Relaxed structures: Fd-3m LaNi2(110) on Pnma TiSi(110)

1 cell of LaNi2(110) on 1 of TiSi(110), with [1-10] along [001]; the film is strained by +2.3% and −3.1% in the plane and +0.3% along its normal. The learned potential PET-MAD placed the film on the substrate, for up to three pairs of terminations. DFT then relaxed up to 6 Å on each side of the interface, with the rest of the substrate held and the rest of the film rigid, and the same atoms of each slab alone.

The interface (10 La, 20 Ni, 16 Si and 16 Ti atoms), relaxed in r2SCAN+rVV10:
62
Lattice="4.9881 0 0 0 7.4433 0 0 0 38.4" pbc="T T F"
Si 1.836 0.611 6.821
Ti 4.349 0.014 7.438
Ti 0.602 2.746 7.938
Si 3.133 2.145 8.021
Si 0.633 5.261 8.291
Ti 3.092 4.509 8.95
Ti 1.853 7.362 9.349
Si 4.268 6.593 9.768
Si 1.816 2.371 10.072
Ti 4.36 1.622 10.446
Ti 0.645 4.509 10.888
Si 3.232 3.751 11.354
Si 0.725 6.955 11.62
Ti 3.129 6.202 12.041
Ti 1.855 1.627 12.492
Si 4.266 0.879 12.91
Si 1.772 4.101 13.189
Ti 4.349 3.353 13.606
Ti 0.631 6.231 14.07
Si 3.214 5.471 14.501
Si 0.735 1.246 14.782
Ti 3.153 0.497 15.227
Ti 1.845 3.391 15.682
Si 4.3 2.661 16.029
Si 1.77 5.874 16.321
Ti 4.349 5.106 16.792
Ti 0.577 0.486 17.25
Si 3.084 7.223 17.784
Ti 3.094 2.284 18.141
Si 0.645 2.907 18.106
Ti 1.7 5.177 18.725
Si 4.143 4.398 19.272
Ni 4.433 6.607 19.481
Ni 2.037 3.189 20.113
La 1.988 0.144 20.771
La 4.581 2.04 21.04
Ni 0.587 4.992 21.094
Ni 3.101 5.017 21.209
Ni 4.399 6.837 22.426
Ni 1.914 3.079 22.497
Ni 0.647 1.256 23.686
Ni 3.133 1.256 23.684
La 4.353 3.999 23.678
La 1.866 6.012 23.656
Ni 1.869 3.135 25.009
Ni 4.37 6.833 24.977
La 1.88 0.312 26.268
La 4.37 2.204 26.271
Ni 0.629 4.986 26.269
Ni 3.126 4.974 26.268
Ni 1.882 3.079 27.551
Ni 4.376 6.883 27.552
La 4.386 3.983 28.753
La 1.89 5.975 28.752
Ni 0.635 1.258 28.988
Ni 3.129 1.262 28.988
Ni 1.886 2.997 30.182
Ni 4.38 6.964 30.178
Ni 0.634 4.984 31.09
Ni 3.129 4.978 31.087
La 1.888 7.403 31.648
La 4.382 2.58 31.667

The strained slab of Fd-3m LaNi2(110) alone (10 La and 20 Ni atoms), relaxed in r2SCAN+rVV10:
30
Lattice="4.9881 0 0 0 7.4433 0 0 0 25.6" pbc="T T F"
La 2 6.405 6.538
Ni 1.987 2.805 7.41
Ni 4.484 6.442 7.513
La 4.466 1.869 8.023
Ni 0.722 4.612 8.317
Ni 3.208 4.637 8.349
Ni 1.932 2.976 9.724
Ni 4.39 6.977 9.75
La 1.9 6.27 10.334
Ni 0.643 1.315 10.947
La 4.41 4.074 10.869
Ni 3.172 1.31 10.952
Ni 1.899 3.161 12.18
Ni 4.389 6.807 12.188
La 1.892 0.268 13.417
La 4.383 2.16 13.42
Ni 0.641 4.943 13.417
Ni 3.138 4.931 13.417
Ni 1.894 3.035 14.699
Ni 4.389 6.839 14.7
La 4.398 3.939 15.902
La 1.902 5.931 15.9
Ni 0.648 1.214 16.136
Ni 3.141 1.218 16.137
Ni 1.898 2.954 17.331
Ni 4.392 6.921 17.326
Ni 0.647 4.94 18.238
Ni 3.141 4.935 18.235
La 4.394 2.537 18.815
La 1.901 7.359 18.796

The interface (10 La, 20 Ni, 16 Si and 16 Ti atoms), relaxed in r2SCAN+rVV10:
62
Lattice="4.9881 0 0 0 7.4433 0 0 0 38.4" pbc="T T F"
Si 4.44 4.837 7.035
Ti 1.946 5.649 6.964
Si 1.782 0.673 7.259
Ti 4.365 7.326 7.913
Ti 0.637 2.788 8.34
Si 3.182 2.088 8.51
Si 0.682 5.229 9.023
Ti 3.116 4.489 9.397
Ti 1.85 7.371 9.842
Si 4.242 6.614 10.305
Si 1.804 2.362 10.538
Ti 4.354 1.622 10.943
Ti 0.635 4.475 11.449
Si 3.214 3.738 11.846
Si 0.722 6.939 12.116
Ti 3.133 6.191 12.533
Ti 1.855 1.627 13.003
Si 4.268 0.88 13.404
Si 1.779 4.092 13.72
Ti 4.349 3.347 14.105
Ti 0.625 6.218 14.593
Si 3.2 5.465 15.042
Si 0.716 1.248 15.242
Ti 3.115 0.5 15.685
Ti 1.865 3.357 16.196
Si 4.319 2.643 16.539
Si 1.753 5.78 16.954
Ti 4.318 5.062 17.364
Ti 0.577 0.497 17.622
Si 3.136 7.262 18.184
Si 0.685 2.846 18.595
Ti 3.169 2.303 18.718
Ni 1.761 0.793 19.904
Ni 4.295 4.118 19.933
La 1.798 5.207 20.054
La 4.273 7.146 20.971
Ni 0.554 2.441 21.052
Ni 3.028 2.477 21.214
Ni 4.255 4.469 22.316
Ni 1.789 0.589 22.356
La 1.748 3.723 23.346
La 4.301 1.644 23.611
Ni 0.526 6.29 23.572
Ni 3.029 6.294 23.575
Ni 1.781 0.719 24.864
Ni 4.259 4.401 24.865
Ni 0.524 2.54 26.132
Ni 3.021 2.528 26.131
La 1.775 5.309 26.131
La 4.266 7.201 26.134
Ni 1.777 0.632 27.413
Ni 4.272 4.437 27.415
La 4.281 1.536 28.616
La 1.785 3.529 28.615
Ni 0.531 6.255 28.851
Ni 3.024 6.259 28.851
Ni 1.781 0.551 30.045
Ni 4.275 4.518 30.04
Ni 3.024 2.532 30.95
Ni 0.53 2.537 30.953
La 4.277 0.134 31.53
La 1.783 4.957 31.51

The interface (10 La, 20 Ni, 16 Si and 16 Ti atoms), relaxed in r2SCAN+rVV10:
62
Lattice="4.9881 0 0 0 7.4433 0 0 0 38.4" pbc="T T F"
Si 4.44 4.837 6.843
Ti 1.946 5.649 6.772
Si 1.782 0.673 7.067
Ti 4.365 7.326 7.722
Ti 0.637 2.788 8.149
Si 3.182 2.088 8.318
Si 0.682 5.229 8.832
Ti 3.116 4.489 9.205
Ti 1.85 7.371 9.65
Si 4.242 6.614 10.113
Si 1.804 2.362 10.347
Ti 4.354 1.622 10.751
Ti 0.635 4.475 11.258
Si 3.214 3.738 11.654
Si 0.722 6.939 11.924
Ti 3.133 6.191 12.341
Ti 1.855 1.627 12.812
Si 4.27 0.881 13.206
Si 1.773 4.082 13.542
Ti 4.336 3.343 13.931
Ti 0.64 6.228 14.406
Si 3.208 5.464 14.822
Si 0.716 1.282 15.037
Ti 3.133 0.501 15.479
Ti 1.845 3.371 16.06
Si 4.279 2.623 16.415
Si 1.822 5.806 16.747
Ti 4.398 5.077 17.054
Ti 0.684 0.533 17.362
Si 3.295 7.217 17.949
Si 0.55 2.904 18.494
Ti 3.024 2.124 18.594
La 2.13 5.21 19.765
Ni 4.314 3.278 20.433
La 0.093 0.31 20.493
Ni 1.746 2.816 20.616
Ni 2.937 1.23 21.928
Ni 0.357 5.055 21.961
La 2.946 4.284 22.955
Ni 1.681 6.902 23.067
Ni 4.181 6.91 23.137
La 0.433 2.236 23.157
Ni 2.941 1.324 24.434
Ni 0.467 5.026 24.459
La 0.457 0.37 25.698
Ni 4.201 3.141 25.695
Ni 1.704 3.153 25.696
La 2.954 5.922 25.695
Ni 2.951 1.289 26.986
Ni 0.457 5.005 26.989
Ni 1.703 6.868 28.267
Ni 4.195 6.871 28.269
La 0.46 2.09 28.368
La 2.955 4.201 28.365
Ni 2.949 1.154 29.438
Ni 0.456 5.142 29.436
Ni 1.703 3.153 30.669
Ni 4.198 3.157 30.668
La 0.459 0.737 31.697
Ni 2.955 1.345 31.708
Ni 0.462 4.971 31.707
La 2.95 5.575 31.687

The strained slab of Fd-3m LaNi2(110) alone (10 La and 20 Ni atoms), relaxed in r2SCAN+rVV10:
30
Lattice="4.9881 0 0 0 7.4433 0 0 0 25.6" pbc="T T F"
La 0.387 0.825 6.994
La 2.881 5.579 7.053
Ni 1.713 3.158 7.696
Ni 4.205 3.173 7.695
Ni 2.95 1.174 8.532
Ni 0.456 5.144 8.543
Ni 1.706 6.874 9.724
Ni 4.197 6.881 9.723
La 0.48 2.095 9.978
La 2.974 4.191 9.991
Ni 2.953 1.249 11.204
Ni 0.46 5.062 11.202
La 0.443 0.38 12.502
Ni 1.69 3.163 12.5
Ni 4.186 3.15 12.499
La 2.94 5.931 12.499
Ni 2.937 1.299 13.79
Ni 0.443 5.014 13.793
Ni 1.689 6.878 15.071
Ni 4.181 6.88 15.073
La 0.446 2.1 15.172
La 2.94 4.211 15.168
Ni 2.935 1.164 16.242
Ni 0.442 5.151 16.239
Ni 1.688 3.162 17.473
Ni 4.184 3.167 17.471
La 0.445 0.746 18.501
Ni 2.941 1.355 18.511
Ni 0.448 4.981 18.511
La 2.936 5.585 18.491
